Monoclinic Y4AlCl5 from first principles

The starting structure is a guess, made by putting other elements into a known structure and scaling its cell.

How was it computed?
r2SCAN: meta-GGA DFT (our DFT code), gave the structure
HSE06: hybrid DFT (our DFT code), at the r2SCAN geometry
PBEsol: plane-wave DFT (our DFT code), relaxed for itself

Computing times, on virtual CPUs of a shared AMD EPYC server
Method | k-points | One run
r2SCAN (our DFT code) | 8×4×8 | 66 s on 2 CPUs
r2SCAN (VASP) | 8×4×8 | not given
PBEsol (our DFT code) | 8×4×8 | 92 s on 1 CPU
r2SCAN+D3(BJ)-ATM (our DFT code) | 8×4×8 | 72 s on 1 CPU
HSE06 (our DFT code) | 8×4×8 | 66 s on 8 CPUs
HISS (our DFT code) | 8×4×8 | 2.9 min on 8 CPUs
One run is the wall time to compute the 10-atom cell from scratch, at fixed geometry with those k-points, plus any analysis of its bands, orbitals and charges, which differs between methods.

HSE06 tends to make a metal's bands too wide and its moments too large, so a GGA is often nearer to measurement. The density of states is a broadened average over interpolated bands, and can be 20% or more from the value at the Fermi level itself.

Where are the atoms?
The crystal is monoclinic (C2/m). Its primitive cell in JSON:
{"lattice_angstrom": [[0.0, 3.8406, 0.0], [-1.8956, 0.0, 8.095], [8.9073, -1.9203, -0.0107]], "species": ["Al", "Cl", "Cl", "Cl", "Cl", "Cl", "Y", "Y", "Y", "Y"], "fractional": [[0.0, 0.0, 0.0], [0.0, 0.5, 0.0], [0.3237, 0.1447, 0.6473], [0.6763, 0.8553, 0.3527], [0.3304, 0.6735, 0.6609], [0.6696, 0.3265, 0.3391], [0.1574, 0.0887, 0.3148], [0.8426, 0.9113, 0.6852], [0.5024, 0.2449, 0.0048], [0.4976, 0.7551, 0.9952]]}

What does the calculation predict?
Property | Method and value
Formation energy (eV/atom) | r2SCAN gives −1.806, PBEsol gives −1.617
Volume per atom (Å³) | r2SCAN gives 27.68, PBEsol gives 26.35
Bulk modulus (GPa) | PBEsol gives 22
Density of states at E_F (states/eV per atom) | r2SCAN gives 0.33, HSE06 gives 0.19, PBEsol gives 0.37
Shear modulus (GPa) | PBEsol gives 15

It has no band gap in r2SCAN, and the states at the Fermi level are mainly Y d. It has none in HSE06 or HISS either.

What is known of its stability?
At 0 K, PBEsol finds no imaginary vibration at the zone centre.